Crystal record: Sc3CuS3TeSe (P-6)

Sc3CuS3TeSe was derived from Sc3CuS3Se2 (P-62m; itself a randomly generated crystal) by replacing 50% of the Se by Te in an ordered pattern.

VASP relaxed the cell in PBE, with PBE PAW potentials (S, Sc_sv, Cu, Se, Te), a 500 eV cutoff, Gaussian smearing of 0.02 eV. That geometry also served for the hybrid HSEsol (VASP). A copy was also relaxed with the machine-learned potential MACE-MPA-0.

Computing times, on virtual CPUs of a shared server
Method | k-points | One run
PBE (VASP) | 4×4×7 | not given
MS2 (GPAW) | 4×4×7 | 27 min on 4 CPUs
HSEsol (VASP) | 2×2×4 | not given
MACE-MPA-0 | n/a | under 1 s on 1 CPU
One run is the wall time to compute the 9-atom cell from scratch, at fixed geometry with those k-points, plus any analysis of its bands, orbitals and charges, which differs between methods.

The HSEsol k-mesh misses a band edge, which was reached by a step of 0.12 eV along the PBE bands. Spin-orbit coupling is left out of the properties listed below, though the crystal holds Te. The formation energy's elemental references include the S8 molecule.

{"space_group": "P-6 (No. 174)", "abc_angstrom": [8.874, 8.874, 4.142], "angles": [90, 90, 120], "sites": [["S", "3k", 0.0266, 0.2607, 0.5], ["Sc", "3j", 0.0172, 0.397, 0], ["Cu", "1b", 0, 0, 0.5], ["Te", "1e", 0.6667, 0.3333, 0], ["Se", "1c", 0.3333, 0.6667, 0]]}

Method | Band gap (eV) | Formation energy (eV/atom) | Volume per atom (Å³) | Mean static permittivity
PBE | 1.02 | −1.117 | 31.39 | 10.4
HSEsol | 1.76 | n/a | n/a | n/a
MACE-MPA-0 | n/a | −1.113 | 31.31 | n/a

In PBE the gap is indirect; the valence edge is mainly Te p; the conduction edge is mainly Sc d.

At 0 K, PBE finds no imaginary vibration at the zone centre, though MACE-MPA-0 finds a vibration that is very soft or unstable. Its PBE energy of mixing from Sc3CuS3Se2 and Sc3CuS3Te2 in the P-62m structure is −3 meV/atom.